Relaxed structures from a DFT study of interstitial H in amorphous In-Ga-Zn oxide (In:Ga:Zn = 1:1:2)

They can include metastable forms and reference structures, such as a clean host or a free molecule. Learned potentials proposed many of the starting structures, and made any amorphous part.

A periodic cell (Ga18HIn18O90Zn36, charge +1), relaxed in HSE06:
163
Lattice="12.9094 0 0 0 12.9094 0 0 0 12.9094" pbc="T T T"
Ga 9.489 0.153 0.059
O 6.05 6.076 0.127
O 7.463 8.911 0.087
Ga 7.589 2.749 0.186
Ga 9.246 8.412 0.247
O 6.448 1.339 0.312
O 4.301 3.599 0.274
O 0.353 4.844 0.514
O 2.647 7.141 0.49
O 2.693 10.327 0.521
Zn 3.937 11.951 0.494
In 11.111 5.612 0.59
O 9.275 6.653 0.694
Ga 3.662 8.644 0.67
O 0.83 0.123 0.795
O 5.814 11.624 0.779
Ga 12.059 8.917 0.966
O 3.582 0.807 1.223
Zn 7.613 5.894 1.179
H 2.05 10.31 1.251
Zn 12.283 11.884 1.267
Zn 6.38 9.848 1.389
O 10.321 9.2 1.525
O 10.925 3.778 1.639
In 0.926 6.707 1.565
O 9.081 12.224 1.599
O 7.653 3.882 1.679
Zn 5.279 1.492 1.937
Ga 1.916 0.875 2.037
In 3.216 4.066 1.995
O 4.8 8.857 2.032
O 0.621 8.756 2.053
Zn 7.219 12.316 2.091
O 1.609 2.674 2.187
In 12.878 3.94 2.463
O 11.974 6.284 2.513
Zn 9.396 3.949 2.702
O 1.749 5.305 2.912
O 7.405 10.467 2.944
Zn 6.137 4.44 2.996
O 4.476 5.51 2.981
O 7.01 6.397 2.999
In 9.526 10.503 2.982
O 11.869 11.03 2.987
O 4.589 2.893 3.095
O 6.611 0.841 3.166
In 5.163 7.391 3.441
O 2.042 12.839 3.587
O 12.051 1.149 3.834
Zn 8.503 7.152 3.846
Zn 0.096 9.446 3.784
O 9.141 2.641 4.242
O 9.46 5.458 4.157
O 9.428 8.716 4.328
Ga 11.54 12.33 4.276
Ga 7.515 1.758 4.411
Zn 2.969 5.6 4.42
O 12.269 4.197 4.471
In 11.565 6.216 4.543
O 9.784 11.96 4.475
Zn 6.468 10.254 4.627
O 6.58 3.438 4.746
Zn 2.978 11.503 4.655
Zn 0.925 0.874 4.768
O 1.588 10.106 4.807
O 4.926 11.45 4.907
In 11.143 2.603 4.972
Ga 4.658 2.95 4.959
O 3.488 7.322 5.039
O 6.046 8.41 4.979
Zn 8.292 4.294 5.233
O 12.792 7.94 5.16
O 3.353 4.095 5.489
Zn 1.87 8.279 5.609
Ga 5.538 0.012 5.806
O 7.319 0.594 5.818
O 12.489 12.269 5.854
O 4.562 1.508 6.003
Ga 9.008 8.997 6.104
Zn 8.78 12.235 6.063
O 1.177 1.927 6.237
O 7.837 10.46 6.159
Zn 0.858 10.91 6.453
O 11.035 6.304 6.583
In 4.847 8.034 6.608
Zn 2.021 3.534 6.688
O 2.587 11.944 6.703
O 8.258 7.455 6.817
O 10.831 2.144 6.908
O 8.852 4.29 7.044
O 3.083 9.228 7.015
O 10.505 9.3 7.147
Zn 11.554 0.357 7.291
Ga 9.379 6.064 7.268
In 12.08 7.948 7.404
Zn 1.859 0.679 7.508
Ga 3.917 10.921 7.545
O 5.396 12.219 7.573
O 1.103 7.239 7.738
O 9.768 12.563 7.693
O 5.76 6.595 7.844
O 5.403 9.631 7.942
Zn 6.888 10.833 7.86
Ga 9.839 3.124 8.075
O 0.333 10.091 8.154
O 3.22 4.961 8.315
Zn 10.214 10.652 8.409
O 1.21 3.578 8.498
O 0.099 0.572 8.558
Zn 5.163 0.994 8.562
Zn 1.334 5.574 8.736
Zn 7.414 7.262 8.696
In 1.946 8.88 8.788
O 3.13 0.926 9.008
Ga 4.496 6.015 8.976
O 5.211 2.848 9.121
O 9.03 6.139 9.085
O 8.33 10.816 9.103
Zn 12.813 2.417 9.215
O 11.066 3.958 9.185
Zn 12.878 11.688 9.343
O 3.657 7.691 9.436
O 3.324 10.801 9.396
In 8.769 0.002 9.543
O 9.061 2.206 9.544
In 3.192 3.175 9.471
O 11.74 7.077 9.469
O 6.76 0.682 9.874
Ga 10.622 5.707 9.884
O 11.04 11.533 9.887
Zn 6.912 2.643 10.015
In 4.94 9.365 10.019
O 6.831 8.232 10.245
Ga 2.924 12.463 10.234
O 1.255 5.76 10.738
O 4.444 5.458 10.773
O 1.45 8.663 10.857
O 6.053 10.833 10.896
O 1.22 12.072 10.899
Zn 12.848 7.346 11.006
In 7.936 10 10.995
O 12.409 2.333 11.167
In 10.423 2.95 11.162
O 2.313 2.771 11.283
In 2.901 6.938 11.319
O 4.05 0.04 11.615
O 6.93 3.699 11.638
O 10.537 4.972 11.576
O 9.78 9.306 11.633
O 8.494 12.249 11.591
Zn 10.978 10.853 11.652
Zn 0.939 4.026 11.792
Zn 1.249 10.325 11.82
In 6.273 12.687 11.771
O 4.44 8.476 11.931
Zn 0.063 0.66 11.999
Zn 6.288 7.616 12.014
Ga 5.396 4.646 12.131
Zn 3.546 1.878 12.434
O 9.223 1.994 12.604
O 11.237 12.665 12.624
O 12.195 7.389 12.839
O 12.511 10.343 12.82

A periodic cell (Ga18HIn18O90Zn36, charge +1), relaxed in r2SCAN:
163
Lattice="12.9094 0 0 0 12.9094 0 0 0 12.9094" pbc="T T T"
Ga 9.536 0.151 0.063
O 6.068 6.05 0.128
O 7.499 8.913 0.1
Ga 7.639 2.768 0.203
O 6.508 1.353 0.327
O 4.334 3.58 0.253
Ga 9.278 8.41 0.257
O 2.813 10.407 0.326
In 11.089 5.558 0.521
O 2.679 7.182 0.508
Zn 3.969 11.887 0.458
O 0.295 4.818 0.553
Ga 3.608 8.798 0.622
O 9.283 6.636 0.673
O 0.833 0.197 0.791
O 5.888 11.648 0.774
Ga 12.121 8.958 0.898
O 3.646 0.766 1.21
Zn 7.621 5.906 1.2
Zn 12.357 11.89 1.243
Zn 6.39 9.858 1.385
In 0.939 6.691 1.509
O 10.39 9.089 1.586
O 9.141 12.2 1.602
O 10.917 3.834 1.724
O 7.678 3.898 1.705
Zn 5.321 1.468 1.921
Ga 1.994 0.809 2.033
In 3.224 4.071 1.961
O 4.81 8.883 1.984
O 0.55 8.655 2.103
Zn 7.272 12.311 2.082
O 1.687 2.627 2.201
In 12.899 3.754 2.458
H 11.123 7.363 2.454
O 11.642 6.544 2.567
Zn 9.373 4.03 2.778
O 1.64 5.291 2.906
O 7.443 10.454 2.949
Zn 6.113 4.444 2.989
O 4.417 5.512 2.96
O 6.968 6.373 3.008
In 9.574 10.491 2.989
O 11.904 11.047 2.962
O 4.624 2.895 3.052
O 6.624 0.806 3.181
In 5.103 7.414 3.386
O 2.062 12.831 3.618
O 12.113 1.218 3.801
Zn 0.122 9.459 3.784
Zn 8.344 7.184 3.991
Ga 11.591 12.376 4.236
O 9.136 2.656 4.264
O 9.402 5.497 4.261
O 9.449 8.681 4.343
Ga 7.516 1.753 4.416
O 12.233 4.246 4.414
Zn 2.912 5.608 4.396
O 9.832 11.984 4.469
Zn 6.481 10.241 4.615
In 11.511 6.215 4.679
Zn 2.981 11.473 4.661
Zn 0.994 0.916 4.794
O 6.56 3.428 4.75
O 1.578 10.092 4.843
Ga 4.636 2.927 4.921
O 6.092 8.37 4.94
In 11.145 2.617 4.979
O 3.473 7.323 5.019
O 4.925 11.397 4.955
O 12.773 7.924 5.189
Zn 8.231 4.288 5.277
O 3.329 4.086 5.431
Zn 1.855 8.26 5.653
Ga 5.538 0.001 5.809
O 7.321 0.597 5.837
O 12.534 12.315 5.824
O 4.509 1.472 5.946
Zn 8.791 12.24 6.039
Ga 9.021 9.015 6.115
O 7.842 10.468 6.15
O 1.183 1.988 6.26
Zn 0.854 10.927 6.472
In 4.87 8.032 6.591
O 11.057 6.264 6.714
O 2.588 11.95 6.711
Zn 2.093 3.57 6.754
O 8.254 7.456 6.795
O 10.865 2.15 6.918
O 3.097 9.226 7.013
O 8.822 4.279 7.077
O 10.522 9.31 7.144
Zn 11.578 0.35 7.28
Ga 9.351 6.057 7.287
Zn 1.889 0.705 7.5
In 12.102 7.972 7.461
Ga 3.937 10.919 7.534
O 5.411 12.224 7.587
O 1.136 7.244 7.75
O 9.796 12.56 7.653
O 5.794 6.577 7.825
O 5.433 9.623 7.94
Zn 6.907 10.845 7.877
Ga 9.852 3.124 8.072
O 0.316 10.096 8.166
O 3.241 4.941 8.258
Zn 10.258 10.67 8.388
O 0.115 0.583 8.549
O 1.225 3.599 8.544
Zn 5.186 0.973 8.607
Zn 7.414 7.286 8.7
Zn 1.358 5.585 8.752
In 1.972 8.908 8.82
Ga 4.515 5.999 8.949
O 3.146 0.943 9.002
O 5.244 2.835 9.136
O 9.027 6.16 9.105
O 8.373 10.793 9.09
Zn 12.819 2.422 9.191
O 11.093 3.966 9.164
O 3.677 7.663 9.42
O 3.334 10.802 9.391
Zn 12.898 11.705 9.365
O 9.089 2.194 9.539
In 3.223 3.188 9.521
O 11.757 7.102 9.503
In 8.832 12.891 9.542
O 6.81 0.672 9.862
Ga 10.641 5.711 9.86
O 11.026 11.603 9.87
Zn 6.948 2.625 10.027
In 4.956 9.356 10.038
Ga 2.946 12.473 10.239
O 6.868 8.228 10.263
O 4.434 5.376 10.735
O 1.269 5.746 10.766
O 1.47 8.673 10.879
O 6.086 10.845 10.872
O 1.23 12.107 10.894
Zn 12.893 7.37 11.011
In 7.972 10.001 11.006
In 10.438 2.915 11.132
O 12.453 2.375 11.169
O 2.307 2.756 11.324
In 2.946 6.933 11.339
O 10.518 4.947 11.54
O 4.111 0.093 11.575
O 6.989 3.702 11.631
Zn 11.015 10.895 11.628
O 8.535 12.24 11.602
O 9.841 9.327 11.665
Zn 0.907 4.008 11.773
In 6.309 12.697 11.775
O 4.494 8.411 11.918
Zn 1.403 10.368 11.928
Zn 0.132 0.678 11.958
Zn 6.318 7.607 12.04
Ga 5.432 4.627 12.106
Zn 3.577 1.856 12.434
O 9.275 2.001 12.633
O 11.287 12.693 12.598
O 12.545 10.372 12.773
O 12.229 7.354 12.854

A periodic cell (Ga18HIn18O90Zn36, charge +1), relaxed in HSE06:
163
Lattice="12.9094 0 0 0 12.9094 0 0 0 12.9094" pbc="T T T"
Ga 9.532 0.156 0.059
O 6.091 6.059 0.127
O 7.496 8.915 0.1
Ga 7.64 2.771 0.196
O 6.496 1.368 0.299
O 4.319 3.61 0.258
Ga 9.27 8.413 0.255
O 2.818 10.415 0.334
O 0.3 4.832 0.549
In 11.092 5.563 0.516
O 2.667 7.206 0.493
Zn 3.972 11.903 0.454
Ga 3.609 8.807 0.623
O 9.293 6.639 0.66
O 0.81 0.218 0.812
O 5.889 11.658 0.77
Ga 12.108 8.95 0.903
O 3.634 0.785 1.202
Zn 7.632 5.911 1.206
Zn 12.351 11.886 1.248
Zn 6.384 9.865 1.385
In 0.946 6.693 1.494
O 10.379 9.091 1.582
O 9.143 12.197 1.593
O 7.689 3.9 1.695
O 10.938 3.851 1.725
Zn 5.318 1.475 1.912
Ga 1.989 0.825 2.033
In 3.234 4.069 1.977
O 4.813 8.865 1.982
O 0.532 8.632 2.103
Zn 7.277 12.309 2.083
O 1.684 2.643 2.204
In 0.003 3.785 2.449
H 11.136 7.354 2.466
O 11.643 6.535 2.58
Zn 9.385 4.017 2.774
O 1.653 5.301 2.888
O 7.442 10.457 2.946
Zn 6.124 4.452 2.996
O 4.423 5.52 2.962
O 6.973 6.377 3.017
In 9.56 10.483 2.984
O 11.896 11.033 2.968
O 6.649 0.836 3.145
O 4.63 2.905 3.059
In 5.111 7.414 3.391
O 2.072 12.838 3.608
O 12.083 1.186 3.816
Zn 0.122 9.441 3.785
Zn 8.366 7.159 4.006
Ga 11.572 12.348 4.244
O 9.14 2.652 4.266
O 9.415 5.482 4.271
O 9.433 8.69 4.343
Ga 7.514 1.756 4.408
O 12.236 4.228 4.407
Zn 2.927 5.61 4.393
O 9.82 11.955 4.468
Zn 6.485 10.237 4.619
Zn 2.984 11.468 4.649
In 11.525 6.194 4.684
Zn 0.961 0.879 4.785
O 6.567 3.429 4.75
O 1.578 10.081 4.839
Ga 4.645 2.936 4.925
O 6.062 8.377 4.947
O 4.934 11.414 4.928
In 11.144 2.606 4.966
O 3.474 7.321 5.026
O 12.773 7.899 5.195
Zn 8.246 4.27 5.293
O 3.333 4.088 5.434
Zn 1.858 8.259 5.656
Ga 5.535 -0.001 5.806
O 7.318 0.584 5.809
O 12.519 12.295 5.825
O 4.535 1.484 5.945
Zn 8.787 12.232 6.042
Ga 9.03 9.007 6.118
O 1.191 1.952 6.245
O 7.847 10.455 6.162
Zn 0.861 10.92 6.468
In 4.858 8.038 6.594
Zn 2.065 3.545 6.716
O 11.055 6.259 6.707
O 2.597 11.938 6.704
O 8.264 7.443 6.787
O 10.861 2.153 6.9
O 3.097 9.222 7.024
O 8.828 4.274 7.092
O 10.521 9.289 7.163
Zn 11.573 0.354 7.28
Ga 9.356 6.05 7.293
Zn 1.886 0.684 7.501
In 12.095 7.952 7.465
Ga 3.931 10.917 7.547
O 5.408 12.22 7.577
O 9.786 12.561 7.663
O 5.774 6.597 7.831
O 1.122 7.248 7.765
O 5.42 9.625 7.946
Zn 6.901 10.833 7.874
Ga 9.864 3.115 8.074
O 0.333 10.094 8.164
O 3.249 4.949 8.293
Zn 10.24 10.664 8.398
O 0.113 0.573 8.546
O 1.236 3.591 8.518
Zn 5.184 0.97 8.604
Zn 7.409 7.274 8.703
Zn 1.374 5.582 8.758
In 1.966 8.905 8.818
O 3.145 0.936 9.003
Ga 4.511 6.019 8.969
O 5.233 2.835 9.128
O 9.026 6.159 9.105
O 8.36 10.806 9.101
Zn 12.848 2.41 9.201
O 11.085 3.97 9.167
O 3.671 7.683 9.428
O 3.341 10.809 9.398
Zn 12.906 11.696 9.369
O 9.117 2.176 9.541
In 3.221 3.178 9.491
O 11.743 7.095 9.509
In 8.817 12.894 9.541
O 6.809 0.681 9.865
Ga 10.631 5.706 9.867
O 11.042 11.579 9.869
Zn 6.926 2.633 10.032
In 4.956 9.367 10.04
Ga 2.948 12.475 10.245
O 6.863 8.241 10.256
O 4.461 5.437 10.758
O 1.283 5.762 10.768
O 1.466 8.68 10.871
O 6.088 10.846 10.881
O 1.237 12.108 10.9
Zn 12.893 7.372 11.007
In 7.963 10 11.003
In 10.445 2.914 11.128
O 12.449 2.37 11.164
O 2.329 2.782 11.301
In 2.946 6.958 11.336
O 10.526 4.936 11.544
O 4.117 0.101 11.571
O 6.975 3.706 11.634
Zn 11.011 10.889 11.63
O 8.532 12.257 11.593
O 9.819 9.335 11.667
Zn 0.928 4.026 11.769
In 6.311 12.698 11.773
O 4.488 8.431 11.916
Zn 1.4 10.367 11.941
Zn 0.112 0.67 11.971
Zn 6.306 7.622 12.038
Ga 5.431 4.647 12.119
Zn 3.587 1.875 12.425
O 9.278 2.007 12.628
O 11.277 12.686 12.6
O 12.539 10.364 12.786
O 12.223 7.352 12.856

A periodic cell (Ga18HIn18O90Zn36, charge +1), relaxed in r2SCAN:
163
Lattice="12.9094 0 0 0 12.9094 0 0 0 12.9094" pbc="T T T"
Ga 9.497 0.13 0.048
O 6.036 6.029 0.116
O 7.448 8.894 0.09
Ga 7.588 2.736 0.188
O 6.443 1.332 0.327
O 4.252 3.568 0.264
Ga 9.238 8.413 0.271
O 2.774 10.389 0.351
Zn 3.917 11.88 0.443
O 0.38 4.761 0.545
O 2.646 7.18 0.519
In 11.098 5.587 0.609
Ga 3.588 8.78 0.614
O 0.771 0.19 0.776
O 9.272 6.655 0.752
O 5.83 11.636 0.783
Ga 12.066 8.898 0.979
O 3.595 0.777 1.19
Zn 7.606 5.868 1.159
Zn 12.326 11.837 1.245
Zn 6.353 9.844 1.383
O 10.324 9.21 1.537
O 10.902 3.738 1.642
In 0.939 6.68 1.572
O 9.087 12.224 1.602
O 7.653 3.863 1.689
Zn 5.288 1.431 1.939
Ga 1.939 0.796 1.99
In 3.19 4.006 2.015
O 4.766 8.875 2.001
Zn 7.224 12.302 2.08
O 0.531 8.673 2.158
O 1.588 2.562 2.529
In 12.843 3.924 2.513
O 11.979 6.21 2.545
Zn 9.389 3.944 2.72
O 1.741 5.262 2.932
O 7.411 10.446 2.939
Zn 6.131 4.413 2.976
O 4.47 5.47 2.969
O 7.003 6.384 2.975
In 9.543 10.535 2.993
O 11.918 11.053 3.012
O 4.604 2.847 3.074
O 6.599 0.787 3.209
In 5.141 7.381 3.368
H 2.264 9.646 3.452
O 2.005 12.877 3.61
Zn 8.475 7.179 3.809
Zn 12.89 9.478 3.827
O 12.113 1.201 3.931
O 9.433 5.469 4.152
O 9.148 2.638 4.262
O 9.46 8.697 4.329
O 1.95 9.951 4.316
Ga 11.615 12.374 4.3
Ga 7.537 1.732 4.417
Zn 2.98 5.565 4.418
O 9.812 12.045 4.44
Zn 1.145 1.44 4.474
O 12.256 4.215 4.536
In 11.519 6.239 4.556
Zn 6.455 10.228 4.603
Zn 3.023 11.649 4.636
O 6.579 3.411 4.742
Ga 4.672 2.906 4.943
O 6.033 8.382 4.939
O 3.46 7.292 5.03
O 4.934 11.42 4.959
In 11.127 2.62 5.061
Zn 8.258 4.312 5.216
O 12.81 8.09 5.231
O 3.39 4.071 5.477
Zn 1.842 8.213 5.637
Ga 5.575 -0.001 5.823
O 7.34 0.602 5.862
O 12.334 12.033 5.941
O 4.502 1.44 5.952
Zn 8.795 12.208 6.033
Ga 8.983 8.978 6.099
O 7.819 10.45 6.137
O 1.228 2.027 6.206
O 11.038 6.346 6.587
In 4.824 7.996 6.574
O 2.529 11.895 6.629
Zn 0.803 11.032 6.703
Zn 2.108 3.609 6.787
O 8.216 7.431 6.791
O 10.876 2.121 7.005
O 8.879 4.282 7.011
O 2.985 9.228 6.967
O 10.456 9.286 7.17
Zn 11.519 0.288 7.307
Ga 9.371 6.066 7.257
Zn 1.88 0.719 7.408
In 12.067 7.986 7.473
Ga 3.9 10.888 7.503
O 5.369 12.194 7.585
O 1.089 7.199 7.745
O 9.726 12.547 7.686
O 5.742 6.547 7.821
O 5.359 9.593 7.906
Zn 6.862 10.798 7.852
Ga 9.818 3.126 8.099
O 0.267 10.026 8.24
O 3.177 4.918 8.256
Zn 10.187 10.648 8.408
O 0.131 0.504 8.496
Zn 5.139 0.947 8.607
O 1.173 3.559 8.557
Zn 7.382 7.25 8.677
Zn 1.274 5.551 8.766
In 1.94 8.845 8.826
Ga 4.464 5.966 8.945
O 3.098 0.896 8.956
O 5.193 2.815 9.123
O 9.012 6.149 9.073
O 8.301 10.781 9.091
Zn 12.798 2.34 9.182
O 11.032 3.984 9.202
O 3.282 10.781 9.349
O 3.642 7.638 9.412
Zn 12.84 11.684 9.431
O 9.013 2.21 9.548
In 3.174 3.153 9.509
O 11.728 7.091 9.505
In 8.755 12.889 9.549
O 6.743 0.658 9.87
Ga 10.594 5.723 9.904
O 10.981 11.556 9.894
Zn 6.905 2.617 10.013
In 4.912 9.332 10.024
O 6.817 8.2 10.236
Ga 2.892 12.446 10.216
O 4.375 5.347 10.733
O 1.23 5.727 10.76
O 1.447 8.642 10.889
O 6.028 10.813 10.88
O 1.196 12.068 10.913
Zn 12.848 7.352 11.035
In 7.921 9.972 10.998
O 12.386 2.31 11.127
In 10.402 2.951 11.157
O 2.258 2.695 11.3
In 2.897 6.908 11.351
O 4.061 0.066 11.554
O 6.915 3.675 11.632
O 10.497 4.98 11.597
O 9.782 9.274 11.634
O 8.476 12.218 11.599
Zn 10.98 10.818 11.653
Zn 0.906 3.984 11.778
In 6.26 12.669 11.777
O 4.455 8.387 11.907
Zn 0.052 0.646 11.954
Zn 6.282 7.585 12.022
Zn 1.352 10.321 11.959
Ga 5.365 4.607 12.118
Zn 3.559 1.839 12.405
O 9.217 1.973 12.6
O 11.241 12.631 12.605
O 12.507 10.31 12.812
O 12.205 7.346 12.869

A periodic cell (Ga18HIn18O90Zn36, charge +1), relaxed in HSE06:
163
Lattice="12.9094 0 0 0 12.9094 0 0 0 12.9094" pbc="T T T"
Ga 9.491 0.137 0.041
O 6.06 6.032 0.104
O 7.447 8.895 0.09
Ga 7.589 2.739 0.175
O 6.434 1.346 0.301
O 4.238 3.594 0.265
Ga 9.232 8.416 0.271
O 2.783 10.393 0.357
Zn 3.922 11.893 0.44
O 0.38 4.773 0.547
O 2.627 7.201 0.505
In 11.101 5.586 0.612
Ga 3.587 8.784 0.616
O 9.285 6.662 0.75
O 0.753 0.2 0.796
O 5.833 11.647 0.776
Ga 12.056 8.891 0.981
O 3.586 0.792 1.183
Zn 7.617 5.873 1.161
Zn 12.322 11.828 1.253
Zn 6.349 9.852 1.379
O 10.317 9.215 1.535
In 0.939 6.679 1.567
O 9.087 12.225 1.591
O 10.92 3.753 1.652
O 7.661 3.865 1.676
Zn 5.286 1.442 1.928
Ga 1.936 0.81 1.988
In 3.201 4.008 2.026
O 4.774 8.853 1.991
Zn 7.228 12.304 2.08
O 0.518 8.656 2.158
O 1.585 2.576 2.513
In 12.854 3.942 2.509
O 11.996 6.195 2.559
Zn 9.393 3.93 2.715
O 1.758 5.267 2.916
O 7.411 10.451 2.934
Zn 6.143 4.423 2.98
O 4.48 5.481 2.968
O 7.01 6.388 2.979
In 9.531 10.535 2.985
O 11.911 11.04 3.022
O 4.609 2.859 3.079
O 6.623 0.821 3.174
In 5.154 7.382 3.368
H 2.24 9.639 3.459
O 2.024 12.887 3.601
Zn 8.498 7.162 3.816
Zn 12.877 9.452 3.827
O 12.099 1.179 3.949
O 9.448 5.46 4.158
O 9.15 2.637 4.265
O 9.444 8.712 4.327
O 1.936 9.948 4.32
Ga 11.602 12.353 4.309
Ga 7.534 1.738 4.411
Zn 2.997 5.569 4.41
O 9.805 12.027 4.436
Zn 1.127 1.421 4.471
O 12.256 4.193 4.531
In 11.534 6.209 4.565
Zn 6.46 10.227 4.603
Zn 3.027 11.641 4.627
O 6.587 3.417 4.739
Ga 4.683 2.919 4.946
O 6.005 8.39 4.941
O 4.947 11.446 4.918
O 3.46 7.293 5.037
In 11.123 2.608 5.05
Zn 8.272 4.303 5.23
O 12.809 8.065 5.235
O 3.405 4.082 5.482
Zn 1.843 8.21 5.637
Ga 5.572 -0.001 5.818
O 7.338 0.593 5.836
O 12.319 12.023 5.947
O 4.531 1.456 5.954
Zn 8.793 12.204 6.034
Ga 8.993 8.973 6.1
O 7.825 10.442 6.145
O 1.261 2.008 6.197
O 11.034 6.343 6.583
In 4.813 8.002 6.573
O 2.535 11.877 6.625
Zn 0.797 11.031 6.701
Zn 2.108 3.599 6.771
O 8.225 7.426 6.785
O 10.863 2.123 6.986
O 8.879 4.287 7.026
O 2.985 9.218 6.977
O 10.456 9.269 7.186
Zn 11.512 0.293 7.312
Ga 9.374 6.067 7.266
Zn 1.892 0.699 7.405
In 12.059 7.968 7.483
Ga 3.891 10.882 7.52
O 5.361 12.187 7.57
O 9.716 12.547 7.699
O 5.718 6.564 7.823
O 1.07 7.194 7.766
Zn 6.855 10.787 7.845
O 5.346 9.593 7.911
Ga 9.825 3.125 8.099
O 0.284 10.014 8.232
O 3.178 4.919 8.279
Zn 10.17 10.642 8.419
O 0.142 0.476 8.485
Zn 5.136 0.944 8.602
O 1.188 3.542 8.551
Zn 7.37 7.244 8.674
Zn 1.28 5.539 8.779
In 1.934 8.833 8.823
O 3.1 0.89 8.962
Ga 4.453 5.982 8.957
O 5.186 2.817 9.114
O 9.003 6.16 9.075
O 8.286 10.792 9.1
Zn 12.862 2.292 9.213
O 11.004 4 9.211
O 3.637 7.653 9.42
O 3.29 10.785 9.358
Zn 12.855 11.66 9.433
O 9.022 2.199 9.542
In 3.18 3.148 9.494
O 11.708 7.089 9.517
In 8.732 12.894 9.542
O 6.735 0.663 9.869
Ga 10.573 5.727 9.919
O 11.004 11.526 9.892
Zn 6.896 2.625 10.005
In 4.912 9.34 10.027
O 6.809 8.214 10.229
Ga 2.895 12.445 10.224
O 4.389 5.39 10.747
O 1.243 5.744 10.765
O 1.443 8.647 10.88
O 6.029 10.812 10.891
O 1.205 12.066 10.918
Zn 12.846 7.357 11.035
In 7.912 9.971 10.994
O 12.368 2.283 11.117
In 10.405 2.953 11.142
O 2.275 2.719 11.284
In 2.896 6.931 11.349
O 4.066 0.071 11.551
O 6.9 3.675 11.629
O 10.494 4.971 11.607
O 9.76 9.282 11.637
O 8.474 12.238 11.585
Zn 10.976 10.812 11.656
Zn 0.947 4.016 11.789
In 6.262 12.67 11.773
O 4.448 8.402 11.905
Zn 0.026 0.631 11.973
Zn 6.271 7.599 12.02
Zn 1.353 10.319 11.971
Ga 5.364 4.621 12.121
Zn 3.568 1.853 12.399
O 9.222 1.982 12.591
O 11.228 12.617 12.614
O 12.504 10.3 12.821
O 12.196 7.342 12.875
